Relaxed structures: amorphous Ti61Nb16Ta5Te18 oxide

A learned potential made each cell by melting and quenching, and DFT then relaxed it at 0 K.

A cell of the glass, with its volume free (Nb5O67TaTe6Ti20), relaxed in r2SCAN+rVV10:
99
Lattice="10.847 0 0 0 10.847 0 0 0 10.847" pbc="T T T"
O 5.362 0.684 0.171
O 1.719 4.207 0.203
Nb 8.488 6.635 0.178
O 6.555 6.542 0.694
O 3.493 2.366 0.778
Ti 2.886 7.978 0.811
O 0.257 2.138 1.014
O 1.627 6.519 0.965
Ti 9.469 3.197 1.126
Ti 6.878 1.042 1.297
O 8.118 4.62 1.347
O 3.383 9.929 1.273
O 10.153 10.255 1.274
O 6.114 2.762 1.424
Ti 6.298 4.8 1.445
O 8.665 1.77 1.979
O 9.02 7.028 1.984
Ti 1.49 4.877 2.076
O 10.55 4.612 2.238
O 4.343 4.692 2.181
O 4.183 7.523 2.211
Ti 3.81 2.856 2.578
Nb 10.216 0.558 2.801
O 1.915 8.592 2.755
O 6.567 0.292 2.908
O 2.154 3.303 2.882
O 1.287 0.448 2.987
Ti 2.795 10.416 3.036
O 4.035 1.015 3.196
O 6.369 5.361 3.311
O 2.413 5.851 3.371
Ti 9.402 5.94 3.4
Nb 4.406 6.246 3.493
O 9.554 10.238 3.941
Te 7.29 8.513 4.043
O 10.198 2.11 4.064
O 0.088 6.46 4.112
O 5.033 3.045 4.189
Ti 1.621 7.553 4.169
Ti 5.73 1.304 4.309
O 8.635 4.354 4.329
O 5.611 7.7 4.402
O 8.369 7.061 4.573
O 7.217 2.348 4.909
Ti 6.511 4.232 4.886
O 3.07 9.964 4.858
O 3.296 7.197 4.993
Te 9.316 2.939 5.443
O 4.896 5.336 5.388
O 0.824 8.694 5.414
O 7.393 9.455 5.649
O 5.018 0.615 5.829
O 0.281 3.792 5.798
Te 10.237 9.358 6.431
O 7.218 4.56 6.536
Nb 4.606 6.965 6.531
Nb 3.543 10.103 6.632
O 10.799 0.345 6.706
O 9.655 5.836 6.73
O 6.53 7.043 6.746
O 5.12 8.988 6.731
Te 0.596 5.36 6.798
O 2.712 1.407 6.896
O 3.037 8.138 7.199
Te 4.412 2.004 7.502
Ti 7.957 6.079 7.478
Ta 6.909 8.965 7.649
O 8.48 7.964 7.762
O 2.046 10.146 7.858
O 0.133 8.505 7.989
O 4.565 6.013 8.117
O 7.442 10.67 8.159
Ti 0.972 0.808 8.271
O 4.497 0.268 8.35
O 0.419 4.675 8.503
Ti 1.881 8.409 8.712
O 1.958 6.622 8.972
Te 8.192 1.462 9.109
O 0.889 2.405 9.07
O 6.445 2.293 9.2
O 3.754 2.771 9.157
O 7.575 5.886 9.246
O 6.05 8.16 9.187
O 10.411 0.063 9.296
Ti 5.447 6.486 9.785
O 3.421 8.976 9.857
O 2.184 0.591 10.083
Ti 0.99 5.614 10.097
O 8.925 2.94 10.327
O 8.881 8.329 10.432
Ti 3.798 10.648 10.415
Ti 5.081 2.742 10.458
O 5.46 4.528 10.546
O 10.071 5.753 10.548
O 1.065 8.685 10.532
Ti 10.312 9.543 10.505
O 7.964 0.44 10.678
Ti 1.662 2.313 10.737
O 4.014 6.821 10.74

A cell of the glass, with its volume free (Nb6O68Ta2Te5Ti19), relaxed in r2SCAN+rVV10:
100
Lattice="10.9572 0 0 0 10.9572 0 0 0 10.9572" pbc="T T T"
O 0.169 4.384 0.03
O 6.701 7.283 0.079
Nb 2.197 7.38 0.224
O 0.816 8.693 0.188
O 10.732 0.304 0.74
Nb 9.545 3.864 0.68
O 9.13 7.712 0.694
O 3.599 8.749 0.672
Nb 10.051 9.311 0.679
O 6.216 9.604 0.904
O 1.534 1.969 0.996
O 3.981 3.473 1.06
Ti 3.469 1.724 1.195
O 7.323 2.94 1.415
Ti 7.92 6.347 1.405
Te 7.011 1.042 1.578
Te 5.139 8.246 1.635
O 6.31 5.421 1.719
Ti 5.618 3.792 1.846
O 1.817 6.658 1.825
O 5.24 1.503 2.04
O 10.002 2.584 2.139
O 9.26 5.149 2.288
Te 0.42 1.316 2.427
O 9.591 9.742 2.406
O 2.799 0.394 2.589
O 8.031 7.163 3.061
O 4.806 9.448 3.178
O 1.298 2.714 3.61
O 5.364 3.818 3.637
O 10.623 7.535 3.591
O 2.089 8.823 3.598
Ti 1.513 6.895 3.735
O 0.555 5.298 3.939
O 7.099 1.26 3.992
Ti 9.635 5.938 3.991
Te 3.267 10.194 3.999
O 3.158 6.14 4.114
Ti 9.376 9.055 4.093
O 7.574 9.237 4.3
O 5.552 6.592 4.757
O 10.125 10.521 4.817
O 7.765 5.479 4.92
Ti 7.198 7.527 4.867
Ti 6.022 4.692 5.019
Nb 0.76 3.517 5.188
O 9.076 7.494 5.413
O 9.976 4.605 5.512
Ta 6.615 1.395 5.696
O 4.812 2.147 5.716
O 10.91 2.041 5.927
Nb 3.794 6.563 5.851
O 1.713 7.062 5.869
O 2.393 3.66 6.048
O 7.065 3.387 6.071
O 4.212 8.386 6.183
O 5.873 10.633 6.221
O 4.767 4.871 6.381
Ti 10.349 0.2 6.495
Ti 8.508 4.469 6.631
O 6.913 8.153 6.638
O 8.279 1.141 6.728
O 1.024 10.457 6.756
Nb 3.751 2.743 7.205
O 9.28 9.705 7.191
Ti 8.792 8.05 7.342
Ti 5.487 9.259 7.279
O 2.766 1.318 7.512
O 8.005 5.843 7.668
O 3.231 6.313 7.709
O 10.429 7.306 7.717
O 0.803 4.922 7.8
Ta 1.258 6.91 7.757
O 9.045 3.382 8.01
Ti 2.229 10.317 8.143
O 5.34 1.891 8.27
O 4.115 10.207 8.341
O 10.139 0.858 8.515
O 1.972 8.525 8.495
O 5.603 7.023 8.647
Te 8.459 1.732 8.684
O 3.297 4.001 8.795
O 6.405 9.921 8.947
Ti 4.414 5.65 9.143
O 8.153 7.869 9.102
O 1.095 2.618 9.326
Ti 7.111 6.123 9.341
Ti 5.194 0.551 9.434
Ti 1.44 4.348 9.35
O 5.962 4.721 9.513
O 1.418 10.901 9.607
O 1.405 6.321 9.761
Ti 0.296 1.232 10.114
Ti 7.315 9.022 10.266
O 9.438 2.324 10.437
O 8.744 10.126 10.497
O 3.843 0.941 10.615
O 6.533 1.014 10.674
O 3.801 6.297 10.695
O 8.365 5.174 10.787

A cell of the glass, with its volume free (Nb4O67Ta2Te6Ti20), relaxed in r2SCAN+rVV10:
99
Lattice="10.6593 0 0 0 10.6593 0 0 0 10.6593" pbc="T T T"
O 5.613 4.761 0.236
Ta 7.114 6.114 0.358
O 1.235 7.552 0.417
Ti 2.73 9.194 0.491
O 1.169 10.273 0.708
Ti 8.421 0.043 0.884
O 7.395 1.685 0.856
O 9.988 1.153 0.992
O 9.638 9.111 1.049
O 6.671 9.454 1.127
O 9.023 6.217 1.183
O 1.984 4.677 1.264
O 3.97 10.368 1.398
Ti 4.317 1.582 1.523
O 10.245 3.715 1.476
O 3.99 8.048 1.583
O 2.622 2.106 1.755
O 7.336 4.302 1.873
O 6.323 6.683 1.977
Ti 5.268 9.29 2.316
O 4.751 3.259 2.402
Ti 9.079 4.732 2.356
Ti 0.285 9.637 2.413
Ti 2.836 3.835 2.593
Ti 5.566 5.06 2.622
O 3.809 5.691 2.569
Ti 10.447 2.278 2.669
O 1.874 8.842 2.66
O 8.36 0.161 2.837
O 5.478 0.593 2.954
Ti 3.024 7.294 3.231
O 0.472 0.552 3.379
O 1.313 6.48 3.415
O 1.198 3.27 3.55
Te 6.993 1.69 3.571
O 9.14 2.935 3.591
O 9.9 8.726 3.701
O 6.728 8.916 3.843
O 9.382 5.722 3.932
O 4.21 8.761 4.011
O 5.743 5.118 4.396
Ti 8.372 9.58 4.356
O 3.338 4.013 4.505
Te 0.08 6.596 4.838
O 5.936 2.405 5.028
O 3.394 6.634 5.009
O 7.531 0.631 5.118
O 2.398 1.491 5.211
Ti 1.842 3.269 5.304
Te 1.417 10.568 5.417
Te 5.404 9.022 5.537
O 0.814 5.01 5.609
Ti 4.342 5.255 5.607
O 6.073 7.319 5.861
O 10.48 0.577 6.113
O 8.717 9.059 6.093
O 8.356 3.012 6.691
Ta 6.61 1.921 6.762
O 0.655 2.937 6.794
O 2.814 4.249 6.869
O 5.244 3.454 6.976
O 2.242 10.25 7.133
O 5.351 0.623 7.298
O 9.588 5.451 7.333
O 4.285 8.663 7.254
O 8.263 0.719 7.545
Ti 9.866 1.84 7.473
O 4.447 6.048 7.459
O 1.574 6.565 7.618
Nb 0.66 4.758 7.727
O 7.059 5.567 7.718
Ti 6.086 6.972 7.78
Ti 8.661 9.568 7.849
O 7.045 8.705 7.998
O 3.242 1.869 8.079
Ti 8.378 4.289 8.103
Ti 3.101 7.26 8.218
Nb 3.736 10.599 8.308
Te 3.869 3.614 8.361
O 6.888 2.702 8.736
O 9.915 3.318 8.7
O 10.001 8.563 8.803
O 0.025 0.727 8.851
O 1.781 4.158 9.205
O 2.871 8.783 9.332
O 5.127 9.995 9.541
O 10.639 5.88 9.66
O 5.817 7.191 9.716
O 3.232 6.272 9.753
O 8.059 10.211 9.801
Ti 6.56 9.022 9.91
O 2.796 0.397 9.974
O 7.969 4.586 10.01
O 8.057 7.604 10.165
Te 1 1.286 10.369
Nb 10.018 7.574 10.385
Ti 1.71 5.689 10.487
O 4.921 2.199 10.588
Nb 6.652 3.116 10.555

A cell of the glass, with its volume free (Nb5O65TaTe6Ti19), relaxed in r2SCAN+rVV10:
96
Lattice="10.6158 0 0 0 10.6158 0 0 0 10.6158" pbc="T T T"
O 0.924 6.196 0.044
O 2.274 8.242 0.571
O 5.443 8.983 0.635
O 6.278 2.298 0.711
O 10.388 8.328 0.748
Ti 8.644 8.887 0.719
Te 8.058 1.573 0.875
Ti 4.005 7.603 0.893
O 10.479 3.814 1.005
O 7.409 10.473 1.321
O 8.048 5.251 1.484
O 2.228 0.581 1.582
O 2.874 6.14 1.732
O 5.317 6.469 1.858
Ti 1.277 7.3 1.911
O 3.949 3.113 2.086
O 7.6 8.179 2.289
O 10.271 6.413 2.44
Ti 5.88 9.638 2.42
O 5.028 0.576 2.458
O 3.932 8.898 2.489
Ti 5.574 2.471 2.632
Nb 9.8 4.685 2.59
Ti 4.031 4.857 2.595
Ti 6.931 5.921 2.648
O 7.696 2.234 2.679
O 1.317 8.987 2.889
O 5.851 4.394 3.052
Nb 2.761 10.321 3.136
O 0.567 4.288 3.803
O 1.717 6.917 3.843
O 7.473 10.379 3.869
O 8.435 4.571 3.96
O 3.236 4.702 4.179
O 5.679 8.805 4.242
O 3.353 1.125 4.34
Ti 7.892 8.546 4.262
O 9.63 1.725 4.372
O 5.894 2.101 4.418
O 7.296 6.716 4.377
O 9.681 8.659 4.368
O 1.065 0.002 4.484
Ti 7.734 1.429 4.489
Te 4.128 7.396 4.582
Ta 0.861 8.418 4.904
O 3.05 8.951 4.91
Ti 1.601 5.304 5.046
Te 0.627 1.684 5.306
Ti 7.84 5.295 5.595
O 0.241 6.675 5.761
Te 4.238 1.641 5.957
O 2.949 6.51 6.05
O 7.641 8.787 6.111
O 5.412 0.214 6.173
O 6.578 4.233 6.175
O 5.227 7.292 6.154
O 7.753 1.641 6.3
O 1.037 4.506 6.539
Ti 5.828 9.061 6.48
O 1.121 9.105 6.625
O 9.039 4.16 6.655
O 2.87 0.696 6.993
O 10.601 1.167 6.977
O 8.436 6.493 6.985
Ti 10.248 5.591 7.309
Nb 7.527 3.081 7.514
O 4.187 8.938 7.629
Ti 2.452 9.64 7.801
Nb 3.727 6.574 7.913
O 9.248 9.702 7.944
O 5.696 2.643 8.049
Ti 8.37 8.169 7.97
O 5.523 5.796 8.116
O 6.526 8.816 8.226
O 2.826 5.203 8.547
O 10.218 7.234 8.471
O 2.21 7.74 8.535
Nb 9.964 0.66 8.775
O 8.545 1.908 8.805
O 10.474 4.541 8.884
O 7.575 4.309 9.092
O 1.003 9.914 9.205
Ti 5.156 9.501 9.452
O 5.722 0.54 9.558
O 3.357 10.11 9.577
Ti 0.781 7.938 9.699
O 0.706 1.713 9.757
Ti 5.099 2.37 9.755
Te 6.33 5.533 9.801
O 4.42 7.318 9.781
O 8.112 8.027 9.913
O 3.353 2.043 9.961
Te 1.133 4.355 10.204
Ti 2.161 0.71 10.341
O 5.059 4.247 10.314
O 9.294 10.541 10.473

A cell of the glass, with its volume free (Nb6O68Ta2Te5Ti19), relaxed in r2SCAN+rVV10:
100
Lattice="10.8226 0 0 0 10.8226 0 0 0 10.8226" pbc="T T T"
O 1.653 7.116 0.025
O 8.866 1.161 0.088
O 7.49 3.167 0.267
Ti 3.379 8.248 0.31
Ti 7.76 7.141 0.532
Ti 2.382 5.331 0.614
Ti 9.251 3.113 0.716
O 6.339 5.621 0.72
Ti 6.2 9.461 0.974
Ti 7.044 1.381 1.205
O 3.769 6.508 1.171
O 9.476 7.247 1.306
Ti 0.173 8.586 1.271
O 0.763 5.014 1.405
O 4.366 9.318 1.446
O 1.954 9.355 1.378
O 10.208 10.195 1.525
O 0.073 2.241 1.556
O 2.786 3.673 1.572
O 5.629 2.249 1.824
O 6.537 7.798 1.82
O 9.076 4.567 1.885
O 3.366 0.938 2.1
O 6.883 10.556 2.246
O 8.489 1.908 2.441
Ti 10.162 5.862 2.437
Ti 5.366 6.104 2.424
Ti 4.125 2.725 2.729
Nb 1.152 3.324 2.653
O 0.711 7.416 2.774
Ti 10.017 0.818 2.891
O 4.751 4.509 2.894
Te 2.85 10.2 2.919
O 1.085 0.122 3.568
O 6.976 5.743 3.573
O 2.42 2.596 3.825
O 0.428 4.674 3.779
O 4.717 7.131 3.831
O 9.068 10.576 3.872
O 9.563 6.577 4.075
O 10.697 2.195 4.181
Te 7.172 3.149 4.32
O 4.989 2.213 4.358
O 7.605 8.351 4.636
O 8.791 4.133 4.749
Ti 0.65 7.252 4.682
Ti 7.447 10.186 4.666
Nb 7.846 6.551 4.936
O 5.645 10.345 5.001
O 2.384 7.682 5.115
O 3.04 0.394 5.151
O 7.562 1.549 5.301
O 10.679 8.692 5.318
Nb 1.294 1.195 5.394
Ti 4.723 0.954 5.61
Nb 4.079 7.011 5.609
Nb 10.524 4.041 5.69
O 6.384 3.859 5.917
O 0.378 5.826 5.889
O 1.286 3.022 6.002
O 3.655 5.348 6.063
O 6.2 6.596 6.131
O 10.525 0.296 6.153
O 8.113 10.261 6.391
O 8.475 5.774 6.839
O 9.458 2.865 6.902
Te 9.967 9.421 6.993
Ti 8.534 1.297 7.086
Ti 6.594 5.078 7.225
O 4.323 8.12 7.234
O 1.911 0.906 7.299
O 4.756 1.731 7.251
O 0.304 4.432 7.863
Te 2.236 4.708 7.91
O 0.946 9.286 7.88
O 2.168 6.571 8.12
O 7.24 1.557 8.228
O 5.545 10.225 8.208
Te 5.802 8.42 8.366
O 9.466 0.034 8.453
O 7.645 4.113 8.512
Ta 9.371 5.135 8.658
O 5.535 5.465 8.671
O 10.381 6.781 8.761
Ta 2.079 0.003 8.904
Nb 5.434 1.33 9.003
Ti 1.055 7.735 9.101
O 3.607 0.817 9.552
O 2.617 9.051 9.589
O 5.327 3.03 9.765
O 2.401 4.562 9.82
O 8.121 6.056 9.861
O 0.77 0.695 10.035
O 9.895 3.984 10.079
Ti 6.477 4.513 10.05
O 5.02 8.205 10.108
O 10.669 8.903 10.284
Ti 9.952 10.741 10.268
O 7.611 8.775 10.611
O 6.183 0.344 10.681

A cell of the glass, with its volume free (Nb5O67TaTe6Ti20), relaxed in r2SCAN+rVV10:
99
Lattice="10.834 0 0 0 10.834 0 0 0 10.834" pbc="T T T"
O 0.376 1.99 0.083
O 7.419 5.577 0.208
O 5.926 8.52 0.174
O 2.383 10.135 0.168
Ti 10.568 0.409 0.439
O 2.037 4.271 0.362
Ti 4.25 7.39 0.711
Ti 0.287 3.753 0.837
O 2.079 7.678 0.801
Ti 7.353 7.406 0.879
O 5.207 3.938 1.125
O 4.594 0.429 1.215
Ti 7.474 3.968 1.367
O 9.016 0.532 1.497
O 5.745 6.804 1.785
O 6.814 2.14 1.874
Ti 4.633 2.201 1.89
O 9.165 3.816 1.85
O 3.475 5.914 1.954
O 3.955 8.757 2.032
Ti 2.155 9.443 1.994
O 0.772 0.06 2.056
O 0.351 5.239 2.15
O 2.798 2.159 2.292
O 6.743 10.143 2.291
Ti 1.697 6.416 2.363
O 8.244 7.631 2.41
O 0.308 2.724 2.663
Te 7.747 0.765 2.844
O 6.985 4.864 2.863
Ti 4.888 10.115 2.939
Nb 5.085 5.234 2.953
O 1.235 8.219 3.11
O 2.913 10.487 3.326
Te 1.496 1.374 3.405
O 5.145 1.072 3.584
O 4.705 3.463 3.552
Ti 10.086 4.137 3.705
O 1.928 6.145 4.123
Ti 8.543 7.282 4.189
O 9.546 5.784 4.278
O 4.894 6.275 4.435
O 5.36 9.17 4.421
O 8.751 3.086 4.495
O 9.479 8.638 4.883
O 9.953 0.703 4.998
O 0.441 3.759 5.097
Nb 1.643 7.783 5.109
Nb 4.716 2.088 5.251
O 2.895 2.165 5.305
O 7.146 7.234 5.371
O 0.976 9.552 5.522
O 6.816 1.512 5.658
Ta 5.353 7.743 5.733
O 3.316 8.099 5.664
Nb 8.682 1.799 5.882
Ti 10.023 9.958 6.092
O 5.164 3.653 6.186
O 2.615 4.847 6.316
O 4.736 0.651 6.537
O 0.632 6.948 6.492
O 8.285 10.686 6.647
Te 1.316 3.594 6.763
Ti 6.406 0.099 7.148
O 4.839 6.421 7.116
O 5.707 9.072 7.173
Te 2.038 0.043 7.279
Ti 4.254 4.746 7.304
O 0.179 0.244 7.438
O 9.335 2.545 7.461
O 0.046 4.68 7.76
O 9.78 8.692 7.76
Te 10.375 6.649 7.984
O 2.049 9.22 8.188
O 6.79 1.541 8.301
O 8.052 4.925 8.392
O 2.922 4.109 8.642
O 5.365 4.203 8.826
O 2.439 1.016 8.869
O 6.549 7.217 8.895
Ti 9.122 3.655 8.965
O 7.239 9.945 9.028
Ti 5.513 8.771 9.193
Ti 6.544 5.52 9.34
O 0.835 7.058 9.279
Ti 9.129 9.396 9.337
O 4.868 10.611 9.25
O 9.103 0.504 9.796
O 3.776 8.207 9.788
Ti 1.804 8.57 9.876
Te 7.237 0.999 10.041
Ti 3.623 0.537 10.277
O 7.917 2.895 10.265
Nb 3.7 4.2 10.339
O 10.195 4.39 10.259
O 0.045 9.646 10.264
O 4.59 5.91 10.38
O 8.636 8.133 10.466
O 4.038 2.317 10.667
